Relaxed structures: amorphous SiO2/HfO2 with an oxide layer of 75% Al and 25% Th

Each slab has the added oxide between SiO2 below and HfO2 above. Learned potentials melted, quenched and relaxed it. DFT then relaxed only its middle, for up to 12 steps.

A slab (Al6Hf24O109Si24Th2), relaxed in r2SCAN:
165
Lattice="10.5 0 0 0 10.5 0 0 0 29" pbc="T T F"
O 2.996 5.014 5.117
O 5.366 3.873 5.518
O 5.246 6.572 5.458
Si 4.455 5.193 5.82
O 0.257 4.085 6.082
O 7.318 8.254 6.053
Si 1.819 4.564 6.185
O 7.016 1.911 6.257
O 10.146 8.079 6.407
Si 5.887 7.631 6.543
O 3.101 0.407 6.638
O 2.465 3.141 6.706
Si 5.922 2.995 6.778
O 1.563 6.036 6.848
O 4.772 8.794 6.795
Si 8.675 8.676 6.89
O 8.685 10.321 6.939
O 2.119 8.527 7.224
Si 8.118 1.306 7.291
Si 0.922 7.451 7.287
Si 3.167 1.871 7.386
O 9.255 2.443 7.402
Si 3.418 9.474 7.371
O 4.739 2.2 7.534
Si 10.026 3.853 7.535
O 4.248 5.209 7.478
O 6.521 4.073 7.869
O 9.201 5.213 7.935
O 6.17 6.789 7.916
O 8.483 7.932 8.316
Si 5.619 5.339 8.388
O 7.323 1.287 8.705
O 0.644 3.569 8.689
O 2.486 1.594 8.842
Si 9.276 6.598 8.834
O 0.328 7.123 8.781
O 3.622 9.763 8.974
Si 3.411 0.63 9.828
Si 6.497 0.867 10.05
O 5.583 5.23 10.009
O 4.914 1.217 10.066
O 8.415 6.319 10.118
Si 0.429 3.359 10.329
O 6.752 9.838 10.494
O 9.693 2.344 10.612
O 10.353 4.76 10.99
O 2.601 0.503 11.223
O 7.174 1.782 11.226
O 1.713 2.948 11.21
Si 8.989 5.498 11.373
Si 6.187 5.349 11.518
Si 8.701 1.728 11.732
O 7.683 4.636 11.774
O 9.227 0.211 12.037
O 6.497 6.903 11.963
Si 2.276 1.773 12.244
O 9.381 6.858 12.214
Th 7.693 8.91 12.234
O 3.973 8.008 12.631
O 5.175 4.994 12.716
O 3.674 2.154 12.934
O 1.429 7.665 12.943
O 8.717 2.455 13.211
O 1.149 1.421 13.367
Si 10.433 7.287 13.382
Si 2.766 8.306 13.594
Hf 5.256 6.769 13.727
O 6.241 8.48 13.918
O 9.656 8.546 13.993
O 0.034 5.869 14.141
O 7.655 10.43 14.11
Th 9.935 0.366 14.4
Al 4.601 1.898 14.357
O 2.336 9.629 14.404
O 6.245 2.397 14.534
Si 7.829 2.649 14.62
O 3.519 7.34 14.909
Al 6.25 9.85 15.007
O 4.686 0.229 15.054
O 7.955 4.188 15.135
O 6.115 6.285 15.532
O 8.751 1.796 15.647
Si 0.557 5.702 15.635
O 3.387 2.257 15.658
O 1.464 4.426 15.827
Hf 2.69 0.276 16.049
O 1.402 7.048 16.05
Si 2.901 7.525 16.412
O 0.662 10.023 16.439
Hf 7.511 5.376 16.526
O 9.72 5.809 16.562
O 6.369 9.245 16.638
Al 2.318 3.211 16.661
O 3.279 9.015 17.005
O 1.45 1.814 17.346
O 3.478 6.703 17.709
O 5.8 4.589 17.771
O 3.925 0.816 17.976
O 3.331 3.798 18.015
O 6.414 1.077 18.092
O 8.957 7.857 18.082
Hf 10.373 9.416 18.178
Hf 5.371 9.742 18.154
O 9.537 0.887 18.339
O 8.339 4.759 18.348
Hf 5.224 2.705 18.444
O 0.94 7.653 18.39
O 0.551 4.089 18.503
Al 4.945 5.997 18.463
Al 0.151 2.307 18.629
Hf 10.207 5.963 18.58
O 6.11 7.274 18.741
O 1.439 9.763 19.444
Hf 7.909 0.931 19.548
Hf 2.729 0.733 19.643
Hf 2.528 7.665 19.594
Hf 2.302 4.15 19.715
Hf 7.782 7.933 19.661
O 6.733 9.692 19.669
O 6.773 2.827 19.768
O 1.432 2.259 19.933
Al 8.092 4.011 19.9
O 4.006 5.915 20.011
O 1.411 5.955 19.988
O 3.941 9.394 19.97
O 4.055 2.502 20.099
O 9.284 2.651 20.053
O 9.193 9.527 20.079
O 9.023 6.109 20.198
O 2.819 0.776 21.741
O 8.07 0.776 21.73
O 2.82 4.254 21.739
O 8.071 4.253 21.731
O 2.833 7.764 21.736
O 8.084 7.764 21.726
O 0.1 0.766 21.936
O 5.348 0.766 21.935
O 0.1 4.26 21.937
O 5.349 4.26 21.935
O 0.111 7.763 21.927
O 5.359 7.764 21.924
Hf 4.232 2.513 22.227
Hf 9.483 2.512 22.22
Hf 4.244 6.012 22.218
Hf 9.496 6.011 22.213
Hf 4.243 9.514 22.219
Hf 9.496 9.513 22.211
Hf 1.574 0.764 23.327
Hf 6.827 0.765 23.319
Hf 1.575 4.259 23.326
Hf 6.827 4.259 23.319
Hf 1.581 7.761 23.32
Hf 6.833 7.762 23.311
O 0.426 2.512 23.75
O 2.87 2.515 23.708
O 5.679 2.514 23.748
O 8.12 2.514 23.699
O 0.437 6.016 23.744
O 2.878 6.012 23.69
O 5.688 6.017 23.74
O 8.128 6.011 23.682
O 0.436 9.509 23.743
O 2.877 9.515 23.692
O 5.689 9.511 23.741
O 8.129 9.516 23.68

A slab (Al6Hf24O109Si24Th2), relaxed in r2SCAN:
165
Lattice="10.5 0 0 0 10.5 0 0 0 29" pbc="T T F"
O 10.183 8.895 5.257
O 0.717 1.18 5.481
O 9.416 6.224 5.529
O 10.373 3.712 5.606
O 7.665 4.291 5.878
O 4.187 0.811 5.975
O 5.076 3.48 6.02
Si 9.2 7.764 6.023
Si 0.645 10.102 5.952
O 7.568 8.087 6.077
O 2.205 9.547 6.108
O 2.51 2.918 6.157
Si 9.216 4.729 6.182
Si 0.905 2.618 6.283
O 4.89 8.663 6.43
Si 3.995 2.358 6.549
Si 6.223 4.49 6.626
O 5.842 6.102 6.588
Si 3.746 9.859 6.649
Si 6.169 7.696 6.886
O 10.27 10.38 7.286
O 9.73 7.758 7.558
O 9.373 4.705 7.812
O 0.59 2.769 7.903
O 4.166 2.169 8.169
O 6.368 3.982 8.154
Si 9.988 9.17 8.3
O 3.679 10.112 8.269
O 6.127 0.39 8.451
O 6.428 7.874 8.509
Si 10.389 3.931 8.825
Si 4.596 0.791 8.932
O 0.977 9.071 8.92
O 8.571 9.499 8.977
O 1.111 4.878 9.267
Si 7.389 0.017 9.432
Si 6.263 4.365 9.707
O 7.085 5.72 9.822
O 8.264 1.244 9.977
Si 6.721 7.27 10.016
O 9.633 3.395 10.134
O 4.738 4.469 10.269
O 1.989 7.087 10.367
Si 1.408 8.59 10.403
O 4.417 1.01 10.513
O 6.981 3.303 10.683
Si 1.408 5.618 10.653
O 8.114 7.77 10.716
O 6.598 9.871 10.705
Si 8.426 2.59 10.848
O 5.538 7.394 11.078
O 0.019 8.724 11.22
O 2.452 9.468 11.231
O 10.46 5.803 11.365
O 2.44 4.745 11.536
Si 4.002 4.368 11.706
Si 9.062 8.496 11.763
Si 4.531 1.318 12.1
O 4.132 2.865 12.341
Si 6.855 10.099 12.286
O 8.735 2.357 12.412
O 8.487 9.879 12.446
O 6.073 0.995 12.616
O 4.662 5.352 12.819
Si 9.751 5.873 12.794
Al 5.294 7.457 12.79
Si 2.82 9.4 12.829
O 3.539 0.388 12.992
O 9.157 7.417 13.003
O 8.48 4.951 13.071
O 3.758 8.152 13.187
O 6.347 8.938 13.281
O 1.535 9.347 13.788
O 0.343 5.512 13.893
Hf 8.576 3.284 14.171
O 6.272 6.66 14.156
Al 5.531 5.086 14.327
O 6.543 3.675 14.53
O 10.105 1.883 15.02
Th 7.883 7.947 15.073
O 4.427 1.887 15.328
Al 1.076 8.65 15.311
O 7.674 1.704 15.432
O 10.068 7.669 15.455
Al 6.042 2.382 15.662
O 1.641 4.019 15.743
O 2.031 7.144 15.731
Th 2.35 2.008 15.801
O 4.599 5.272 15.795
Hf 0.526 5.641 15.836
Si 9.087 1.004 15.897
O 9.103 4.51 15.918
O 8.7 9.928 15.898
Al 3.701 6.794 16.165
O 4.541 8.328 16.42
O 1.231 10.093 16.365
O 7.367 8.03 17.343
O 6.074 2.861 17.353
O 9.404 1.081 17.514
O 3.192 0.599 17.668
O 10.048 6.153 17.681
O 3.139 3.179 17.793
O 3.398 6.025 17.756
O 6.501 0.148 17.852
Hf 8.717 4.596 17.946
O 6.728 5.408 17.889
Hf 4.669 9.62 17.869
Hf 4.812 4.473 17.992
Hf 8.377 9.672 18.135
Al 1.46 9.982 18.11
O 10.454 3.565 18.43
O 10.425 9.071 18.511
O 2.693 8.839 18.639
Hf 6.504 1.809 19.167
O 8.103 3.057 19.212
Hf 6.748 7.006 19.179
O 5.117 8.239 19.233
Hf 3.286 1.869 19.273
Hf 9.889 1.975 19.302
Hf 10.106 7.229 19.349
Hf 3.252 7.102 19.381
O 1.288 0.857 19.453
O 4.938 3.094 19.585
O 8.276 8.323 19.644
O 4.79 0.537 19.75
O 8.519 5.807 19.74
O 8.301 0.553 19.773
O 4.904 5.761 19.772
O 1.391 6.316 19.809
O 3.117 1.777 21.429
O 6.616 1.775 21.43
O 10.122 1.779 21.431
O 3.115 7.027 21.428
O 6.619 7.024 21.425
O 10.127 7.029 21.428
O 3.113 4.499 21.626
O 6.615 4.497 21.622
O 10.117 4.5 21.622
O 3.118 9.75 21.629
O 6.616 9.747 21.623
O 10.119 9.75 21.628
Hf 1.368 0.365 21.915
Hf 4.866 0.363 21.914
Hf 8.366 0.362 21.915
Hf 1.365 5.616 21.912
Hf 4.864 5.612 21.908
Hf 8.365 5.612 21.91
Hf 3.112 3.027 23.015
Hf 6.613 3.026 23.014
Hf 10.116 3.029 23.015
Hf 3.117 8.276 23.014
Hf 6.616 8.273 23.012
Hf 10.119 8.278 23.016
O 1.366 1.735 23.387
O 4.864 1.73 23.387
O 8.362 1.73 23.386
O 1.362 4.177 23.441
O 4.865 4.171 23.436
O 8.364 4.173 23.437
O 1.366 6.983 23.388
O 4.868 6.978 23.381
O 8.367 6.98 23.381
O 1.369 9.425 23.445
O 4.868 9.42 23.439
O 8.365 9.422 23.44

A slab (Al6Hf24O109Si24Th2), relaxed in r2SCAN:
165
Lattice="10.5 0 0 0 10.5 0 0 0 29" pbc="T T F"
O 1.71 0.561 5.338
O 2.025 3.406 5.466
O 2.77 6.049 5.728
O 9.518 6.581 5.718
O 8.828 3.955 5.777
O 4.935 7.755 5.841
O 2.35 8.626 5.846
O 10.242 9.147 5.812
Si 1.447 2 6.059
O 10.325 1.927 6.182
Si 1.227 9.735 6.181
O 7.623 1.511 6.287
Si 3.375 7.465 6.296
Si 2.111 4.739 6.442
O 7.717 8.217 6.393
Si 9.323 7.994 6.5
Si 8.882 2.516 6.554
Si 9.522 5.212 6.561
Si 6.15 8.318 6.812
O 0.576 4.932 6.94
O 5.924 9.937 6.905
Si 6.875 0.625 7.453
O 2.175 1.933 7.516
O 3.033 4.495 7.737
O 1.116 10.161 7.771
O 8.635 5.38 7.928
O 3.365 7.484 7.922
O 9.944 7.774 8.006
O 8.842 2.826 8.152
O 5.944 7.46 8.192
O 8.086 10.448 8.298
O 5.98 1.523 8.445
Si 1.67 0.915 8.669
Si 8.258 4.146 8.903
Si 4.543 7.228 9.011
O 6.67 3.954 9.127
Si 3.398 4.518 9.268
O 4.193 3.151 9.367
O 2.876 0.17 9.492
Si 5.711 2.696 9.505
Si 0.009 7.974 9.555
O 4.332 5.777 9.664
O 0.934 1.87 9.787
O 1.582 8.396 9.787
Si 8.345 10.12 9.867
O 4.239 8.408 10.07
O 9.681 9.27 10.059
O 2.071 4.366 10.184
Si 2.854 9.25 10.282
O 8.882 4.13 10.373
O 10.378 6.778 10.618
O 7.081 9.371 10.574
O 8.663 0.97 10.727
Si 1.555 2.958 10.857
O 5.667 2.151 11.025
O 2.824 2.291 11.588
O 0.401 3.567 11.86
Si 9.28 3.897 11.905
O 2.792 9.547 11.883
Si 4.399 2.22 12.084
Si 6.875 9.193 12.197
Si 8.591 1.038 12.342
O 6.097 5.986 12.321
O 3.019 6.683 12.321
O 5.263 8.841 12.521
Th 0.932 6.468 12.624
O 8.505 2.656 12.669
O 9.039 5.291 12.687
O 7.301 0.157 12.813
Al 4.708 6.881 12.761
O 7.78 8.04 12.803
O 4.519 0.82 12.861
O 4.63 3.465 13.034
Si 3.963 9.835 12.992
Al 7.581 6.319 13.1
O 9.851 0.567 13.252
O 10.252 8.106 14.02
O 3.519 9.492 14.447
O 4.758 7.103 14.461
Al 10.25 9.812 14.486
O 0.27 3.03 14.627
Al 4.186 3.72 14.646
O 0.598 5.806 14.821
O 7.867 6.15 14.923
O 2.98 4.939 15.033
Hf 9.27 2 15.256
O 3.515 2.337 15.461
O 1.079 10.056 15.531
O 8.879 10.455 15.509
O 5.365 4.542 15.637
Hf 9.612 6.88 15.588
O 7.803 3.178 15.713
Al 2.651 9.538 15.941
Hf 4.142 6.35 16.038
Th 1.248 4.009 16.269
Hf 7.088 4.848 16.405
O 3 7.95 16.759
O 3.563 0.21 17.034
Si 3.846 1.866 16.961
O 10.092 2.292 17.022
Al 8.484 9.668 17.032
O 9.686 5.388 17.096
O 5.936 6.727 17.064
O 9.289 8.124 17.055
O 5.405 1.922 17.453
O 6.848 9.697 17.543
O 2.781 5.505 17.764
O 2.809 2.744 17.856
O 6.425 4.648 18.323
Hf 5.154 10.157 18.293
O 9.418 10.469 18.279
Hf 2.788 7.376 18.84
O 1.517 8.858 18.839
O 4.653 8.359 18.939
Hf 9.749 2.046 19.003
Hf 6.114 6.602 19.014
O 0.692 3.717 19.085
O 8.544 3.691 19.111
Hf 9.756 5.245 19.111
Hf 6.293 2.713 19.233
Hf 2.839 4.156 19.419
O 8.085 6.423 19.645
Hf 10.415 9.489 19.58
O 4.951 0.927 19.727
O 7.896 1.355 19.715
O 4.586 3.528 19.747
O 4.282 6.058 19.731
O 1.103 6.245 19.694
O 0.754 0.8 19.765
O 2.776 2.462 21.329
O 6.276 2.47 21.334
O 9.77 2.466 21.323
O 2.784 7.711 21.325
O 6.291 7.718 21.328
O 9.775 7.712 21.32
O 2.781 5.183 21.525
O 6.28 5.19 21.531
O 9.78 5.184 21.521
O 2.783 10.435 21.517
O 6.281 10.439 21.524
O 9.777 10.438 21.513
Hf 1.029 1.051 21.802
Hf 4.531 1.054 21.815
Hf 8.029 1.058 21.808
Hf 1.03 6.297 21.806
Hf 4.531 6.302 21.814
Hf 8.033 6.305 21.81
Hf 2.777 3.712 22.917
Hf 6.278 3.719 22.921
Hf 9.776 3.713 22.913
Hf 2.782 8.965 22.907
Hf 6.286 8.967 22.913
Hf 9.781 8.966 22.903
O 1.021 2.417 23.278
O 4.524 2.42 23.291
O 8.029 2.424 23.287
O 1.028 4.86 23.34
O 4.525 4.863 23.345
O 8.03 4.868 23.342
O 1.03 7.669 23.273
O 4.536 7.67 23.283
O 8.04 7.673 23.285
O 1.032 10.111 23.328
O 4.531 10.111 23.337
O 8.034 10.117 23.335

A slab (Al6Hf24O109Si24Th2), relaxed in r2SCAN:
165
Lattice="10.5 0 0 0 10.5 0 0 0 29" pbc="T T F"
O 8.546 9.016 5.246
O 9.991 1.163 5.443
O 8.214 6.169 5.476
O 1.482 3.083 5.872
O 9.409 3.753 5.889
Si 7.879 7.685 6.01
Si 9.007 10.452 5.998
O 6.736 4.058 6.072
O 7.59 0.715 6.215
Si 10.462 2.546 6.232
O 2.165 5.665 6.155
O 6.249 7.796 6.165
Si 8.198 4.75 6.319
O 4.088 3.887 6.492
O 3.49 7.952 6.459
Si 2.477 4.132 6.64
O 5.176 10.099 6.681
Si 4.969 8.501 6.903
Si 5.566 3.624 7.12
Si 2.273 7.023 7.053
O 0.841 7.789 7.103
Si 6.334 0.602 7.233
O 9.816 9.944 7.323
O 5.664 2.043 7.433
O 8.616 7.689 7.447
O 10.492 2.224 7.815
Si 10.016 8.405 7.824
O 8.33 4.993 7.936
O 2.137 4.033 8.225
O 5.89 4.426 8.519
O 4.992 8.235 8.492
O 6.987 0.029 8.598
O 2.608 6.528 8.578
Si 7.31 4.896 9.2
Si 10.431 1.67 9.32
O 1.262 0.759 9.4
Si 1.981 5.18 9.362
O 10.326 8.21 9.361
O 9.21 0.687 9.699
O 7.276 6.435 9.741
O 0.385 5.22 9.792
O 2.804 9.278 9.789
Si 4.308 8.602 9.937
Si 7.796 -0.001 9.976
O 8.268 4.134 10.281
O 7.802 8.939 10.413
O 10.489 2.796 10.473
Si 1.826 10.304 10.524
O 2.955 4.646 10.56
O 5.106 9.848 10.602
Si 9.871 4.281 10.756
Si 7.796 7.415 10.915
Si 0.209 7.906 10.872
O 4.199 7.413 10.995
O 7.123 0.783 11.221
O 1.487 7.106 11.289
O 0.609 9.478 11.352
O 9.343 7.326 11.549
Si 5.779 0.129 11.843
O 2.336 0.708 11.768
Si 3.601 4.527 12.031
O 5.211 4.78 12.07
O 6.866 7.004 12.138
Al 2.956 7.203 12.211
O 4.837 1.352 12.308
O 9.922 4.82 12.261
Si 3.328 1.496 12.801
O 3.147 3.128 12.816
O 2.981 5.63 13.015
Si 6.188 5.781 12.966
O 5.996 9.674 13.102
O 3.196 8.378 13.499
O 7.349 4.878 13.593
O 10.038 1.379 13.762
Th 0.585 10.016 13.789
Hf 9.695 5.969 13.952
O 5.38 6.599 14.105
O 0.667 7.644 14.111
O 2.882 0.82 14.185
Hf 5.156 8.527 14.434
O 8.576 7.492 14.578
O 7.708 2.169 14.95
O 0.82 4.911 14.858
Si 9.074 1.378 15.091
Al 7.291 3.882 15.074
O 9.045 10.241 15.347
Th 3.181 4.179 15.415
Hf 2.277 7.787 15.393
O 5.538 3.627 15.498
O 8.874 4.713 15.49
Al 8.223 8.661 15.82
O 3.815 9.154 15.838
O 1.398 9.798 15.84
O 3.292 6.227 15.893
O 6.476 9.084 15.909
Al 2.991 0.508 16.037
Al 10.365 3.973 15.986
O 10.001 2.22 16.207
O 2.203 2.246 16.264
O 4.72 0.976 16.487
O 1.359 7.492 17.178
Al 5.772 10.154 17.152
Hf 5.668 2.631 17.357
O 0.908 4.194 17.436
O 8.542 8.1 17.423
O 7.264 3.753 17.591
O 4.081 4.055 17.612
O 7.023 0.822 17.715
O 2.371 0.39 17.84
Hf 0.819 1.997 17.927
Hf 1.015 9.239 18.215
O 10.193 0.219 18.311
Hf 0.84 6.033 18.453
O 4.958 9.661 18.618
O 9.5 5.54 18.763
O 9.664 2.567 18.977
Hf 8.359 0.708 19.246
O 4.641 2.151 19.203
Hf 8.233 4.04 19.3
Hf 8.489 7.472 19.284
O 0.013 7.819 19.271
Hf 3.678 0.304 19.415
Hf 3.392 3.781 19.438
O 2.012 2.38 19.641
O 2.194 5.474 19.736
O 7.743 9.333 19.816
O 2.153 9.418 19.831
O 7.304 2.285 19.935
O 7.297 5.837 19.863
O 3.384 0.52 21.498
O 8.637 0.522 21.506
O 3.383 4.024 21.499
O 8.633 4.025 21.506
O 3.385 7.522 21.498
O 8.636 7.521 21.505
O 0.857 0.527 21.697
O 6.109 0.529 21.697
O 0.855 4.026 21.695
O 6.108 4.028 21.698
O 0.858 7.526 21.696
O 6.109 7.528 21.699
Hf 1.971 2.278 21.982
Hf 7.223 2.278 21.989
Hf 1.972 5.776 21.983
Hf 7.224 5.777 21.991
Hf 1.973 9.276 21.983
Hf 7.224 9.278 21.99
Hf 4.636 0.526 23.083
Hf 9.889 0.526 23.09
Hf 4.636 4.026 23.084
Hf 9.889 4.026 23.089
Hf 4.636 7.526 23.084
Hf 9.888 7.526 23.088
O 0.534 2.277 23.51
O 3.341 2.275 23.453
O 5.782 2.277 23.511
O 8.593 2.278 23.462
O 0.536 5.775 23.509
O 3.343 5.778 23.454
O 5.783 5.776 23.512
O 8.594 5.778 23.465
O 0.535 9.277 23.509
O 3.343 9.274 23.456
O 5.783 9.279 23.511
O 8.595 9.274 23.463

A slab (Al6Hf24O109Si24Th2), relaxed in r2SCAN:
165
Lattice="10.5 0 0 0 10.5 0 0 0 29" pbc="T T F"
O 1.194 2.421 5.333
O 9.444 0.815 5.692
O 1.853 4.984 5.716
O 3.773 2.955 5.758
O 1.628 7.661 5.811
O 3.962 6.274 6.037
O 5.391 8.342 5.967
O 7.312 9.922 5.992
O 5.031 0.62 6.107
Si 2.246 3.444 6.051
O 1.341 10.381 6.112
Si 0.433 1.247 6.155
O 9.752 8.802 6.281
Si 2.404 6.354 6.406
O 6.418 5.698 6.538
Si 0.856 8.887 6.549
Si 8.786 10.09 6.544
Si 5.823 9.786 6.58
Si 4.861 2.137 6.665
O 6.269 3.005 6.677
Si 5.295 6.881 6.681
Si 6.443 4.4 7.53
O 2.088 3.343 7.65
O 0.125 1.775 7.658
O 2.34 6.485 8.035
O 1.108 8.76 8.147
O 4.353 1.982 8.216
O 5.719 9.681 8.209
O 8.699 10.322 8.16
O 5.27 7.155 8.282
O 5.158 4.375 8.526
Si 0.986 2.712 8.638
O 7.704 4.504 8.561
Si 1.553 7.498 9.048
Si 5.941 8.342 9.138
O 0.121 3.906 9.285
Si 4.597 3.1 9.411
O 7.501 8.308 9.488
O 1.792 1.716 9.61
Si 8.393 9.758 9.627
O 0.458 6.572 9.747
Si 7.874 4.58 10.191
O 2.583 8.015 10.15
O 7.505 0.428 10.3
O 5.654 2.347 10.4
O 3.487 3.683 10.438
Si 0.26 5.098 10.373
O 5.162 8.562 10.543
O 8.096 3.043 10.636
O 9.415 9.013 10.618
O 9.215 5.312 10.867
O 6.827 5.576 10.905
Si 1.943 0.902 11.015
Si 7.068 1.845 10.969
O 0.57 0.08 11.055
Si 3.615 8.769 11.118
O 3.208 10.35 11.107
O 1.305 4.642 11.488
Si 2.596 3.66 11.838
Th 7.825 7.34 11.919
O 2.136 2.108 12.076
Si 10.236 9.662 12.144
O 3.589 7.999 12.528
O 7.121 1.692 12.578
O 10.14 8.006 12.64
O 8.657 10.065 12.599
O 3.231 4.18 13.181
O 6.075 7.39 13.239
O 0.634 10.187 13.427
Si 7.859 0.612 13.543
Si 4.531 7.6 13.805
O 8.588 6.661 14.019
Si 9.937 7.63 14.262
O 6.768 10.308 14.337
O 9.014 1.205 14.554
O 4.281 6.236 14.634
Al 3.503 4.644 14.844
O 0.675 6.815 14.83
O 4.391 8.853 14.819
Al 10.364 10.452 14.936
O 9.591 8.898 15.181
O 4.91 3.818 15.498
O 9.639 4.441 15.508
Th 6.99 5.556 15.48
O 7.392 3.292 15.681
Al 0.506 5.45 15.845
O 2.037 4.564 15.924
Hf 5.864 9.498 15.894
Hf 9.358 2.577 16.132
O 6.821 7.7 16.109
O 0.474 0.988 16.196
Al 5.876 2.611 16.312
O 5.949 0.89 16.758
O 0.283 6.007 17.593
O 8.308 1.934 17.712
O 7.93 5.737 17.665
O 2.794 2.459 17.806
O 0.127 2.959 17.762
O 5.208 8.952 17.755
O 2.67 9.549 17.798
Hf 1.543 0.717 18.036
O 5.829 3.081 18.015
O 5.581 5.895 17.955
O 2.749 6.117 17.991
O 0.197 9.422 18.021
O 7.688 9.604 18.044
Hf 1.8 4.24 18.114
Hf 6.814 7.66 18.218
Hf 1.618 7.822 18.298
Al 7.046 0.77 18.391
Al 6.725 4.536 18.638
Hf 9.527 5.882 19.292
Hf 4.272 2.496 19.362
Hf 9.435 2.479 19.425
Hf 4.191 6.061 19.447
Hf 9.298 9.515 19.41
Hf 4.173 9.559 19.367
O 8.282 4.185 19.527
O 8.413 7.619 19.479
O 3.11 0.785 19.584
O 5.66 0.758 19.618
O 3.166 4.222 19.605
O 0.384 0.903 19.714
O 3.061 7.873 19.723
O 8.302 0.787 19.818
O 0.423 4.356 19.813
O 0.39 7.576 19.845
O 5.63 7.727 19.895
O 5.611 4.404 19.998
O 4.482 2.523 21.514
O 9.732 2.524 21.512
O 4.48 6.026 21.513
O 9.73 6.026 21.511
O 4.48 9.523 21.511
O 9.731 9.526 21.511
O 1.76 2.517 21.709
O 7.009 2.518 21.709
O 1.759 6.015 21.708
O 7.01 6.016 21.71
O 1.759 9.517 21.708
O 7.009 9.517 21.708
Hf 0.646 0.767 21.997
Hf 5.896 0.766 21.996
Hf 0.646 4.267 21.997
Hf 5.896 4.268 21.998
Hf 0.647 7.767 21.995
Hf 5.896 7.767 21.997
Hf 3.232 2.516 23.099
Hf 8.483 2.517 23.098
Hf 3.231 6.016 23.098
Hf 8.483 6.017 23.096
Hf 3.232 9.515 23.096
Hf 8.482 9.517 23.097
O 2.087 0.766 23.523
O 4.528 0.768 23.469
O 7.337 0.767 23.521
O 9.778 0.772 23.47
O 2.086 4.266 23.523
O 4.527 4.271 23.469
O 7.337 4.267 23.525
O 9.778 4.272 23.467
O 2.087 7.765 23.521
O 4.527 7.771 23.47
O 7.338 7.767 23.522
O 9.778 7.772 23.467

A slab (Al6Hf24O109Si24Th2), relaxed in r2SCAN:
165
Lattice="10.5 0 0 0 10.5 0 0 0 29" pbc="T T F"
O 4.05 3.231 5.317
O 6.595 4.036 5.39
O 1.349 4.02 5.57
O 7.47 6.649 5.58
O 6.12 1.372 5.727
O 5.039 7.69 5.735
O 3.249 5.728 5.8
Si 5.555 2.891 5.902
O 6.96 9.418 5.937
Si 2.902 4.169 6.05
O 9.084 4.483 5.988
Si 7.578 5.099 6.154
Si 6.583 7.89 6.216
O 8.576 0.774 6.408
Si 0.034 3.964 6.554
Si 3.808 7.034 6.564
Si 7.029 0.372 6.663
O 2.605 8.134 6.674
O 0.008 2.388 6.942
O 0.534 10.145 6.906
Si 9.966 0.881 7.218
O 5.448 2.96 7.508
O 2.979 3.756 7.641
Si 1.488 8.949 7.56
O 0.316 5.029 7.745
O 6.995 5.216 7.689
O 6.71 7.757 7.841
O 4.504 6.445 7.938
O 0.514 7.755 8.115
O 6.599 0.377 8.287
Si 6.077 6.374 8.408
Si 4.164 3.02 8.465
O 2.411 9.719 8.645
O 9.461 0.794 8.748
Si 0.559 6.25 8.756
O 3.743 1.508 8.873
Si 2.641 0.529 9.572
O 1.892 5.987 9.67
O 1.245 1.325 9.765
O 4.701 3.817 9.793
O 9.79 6.308 9.799
Si 6.798 0.228 9.861
O 6.106 6.074 9.974
Si 10.196 1.15 10.139
O 7.563 9.418 10.409
O 5.384 0.318 10.548
O 7.613 1.454 10.477
O 9.8 2.693 10.638
Si 5.827 4.628 10.682
O 7.285 3.913 10.768
O 2.987 0.07 11.074
Si 8.222 2.714 11.219
Si 2.191 6.36 11.234
O 9.801 10.498 11.233
Si 9.713 6.584 11.4
O 3.314 7.445 11.441
Si 8.571 9.47 11.68
Si 4.424 0.243 11.815
O 0.763 6.765 11.9
O 9.01 7.944 11.868
O 5.349 4.857 12.168
O 2.53 5.082 12.244
O 9.23 5.267 12.182
O 4.433 1.66 12.627
O 8.601 2.404 12.756
O 4.775 9.514 12.751
Th 0.326 3.934 12.939
Al 3.626 8.26 12.954
O 1.92 2.453 13.075
O 7.859 9.974 13.084
Al 4.052 5.208 13.185
O 2.213 9.022 13.605
Si 3.364 2.205 13.721
O 10.451 0.004 13.892
O 4.239 6.846 13.947
Al 9.289 1.302 14.008
O 3.918 3.734 14.271
Si 0.94 9.387 14.463
O 10.038 2.711 14.732
Si 7.474 9.897 14.725
O 0.228 7.894 14.791
O 3.369 1.299 15.042
O 0.219 5.048 15.095
O 8.045 0.888 15.175
O 5.962 9.808 15.244
Al 1.047 6.51 15.476
O 8.351 8.797 15.496
Al 4.545 0.234 15.878
O 2.695 5.977 15.879
Al 9.695 3.892 15.976
Hf 4.429 7.132 16.009
O 3.697 8.992 15.965
O 5.596 1.836 16.109
O 1.104 9.732 16.095
O 5.488 5.354 16.233
Hf 4.652 3.558 16.254
O 8.061 4.404 16.398
Hf 9.866 8.548 16.83
O 0.725 6.966 17.163
Th 7.614 1.929 17.342
O 9.828 2.918 17.437
O 3.721 0.293 17.635
O 5.862 7.567 17.635
O 3.327 3.962 17.73
Hf 2.428 9.261 17.652
O 8.835 10.275 17.676
Hf 7.293 5.6 17.849
O 8.45 7.359 17.779
O 3.314 7.347 17.922
O 5.94 3.454 18.053
Hf 2.127 5.63 18.056
O 6.312 0.344 18.326
Hf 7.269 9.002 18.441
O 0.596 9.332 18.531
O 0.758 4.894 19.106
O 8.389 4.792 19.255
Hf 10.01 3.432 19.41
Hf 4.558 3.904 19.441
O 5.81 5.629 19.404
Hf 4.644 0.2 19.459
Hf 9.934 0.217 19.479
Hf 4.705 7.306 19.459
O 0.629 1.765 19.646
O 8.484 1.849 19.69
O 3.264 9.149 19.722
O 3.286 5.567 19.83
O 3.899 2.033 19.878
O 5.821 8.918 19.87
O 8.496 9.18 19.963
O 4.466 0.239 21.548
O 9.714 0.24 21.541
O 4.463 3.736 21.549
O 9.712 3.737 21.544
O 4.461 7.234 21.542
O 9.71 7.235 21.537
O 1.936 0.239 21.742
O 7.183 0.235 21.739
O 1.933 3.737 21.743
O 7.182 3.734 21.741
O 1.929 7.237 21.732
O 7.181 7.236 21.731
Hf 3.05 1.988 22.033
Hf 8.298 1.986 22.026
Hf 3.047 5.488 22.026
Hf 8.297 5.486 22.02
Hf 3.047 8.986 22.024
Hf 8.297 8.985 22.018
Hf 0.46 0.235 23.129
Hf 5.711 0.233 23.133
Hf 0.458 3.736 23.132
Hf 5.71 3.735 23.134
Hf 0.458 7.236 23.124
Hf 5.71 7.234 23.127
O 4.412 1.989 23.512
O 9.661 1.988 23.503
O 4.411 5.489 23.504
O 6.855 5.487 23.548
O 9.659 5.491 23.5
O 1.604 8.983 23.549
O 4.413 8.984 23.499
O 6.856 8.982 23.549
O 9.662 8.987 23.494
O 1.603 1.987 23.556
O 6.855 1.983 23.552
O 1.602 5.489 23.55
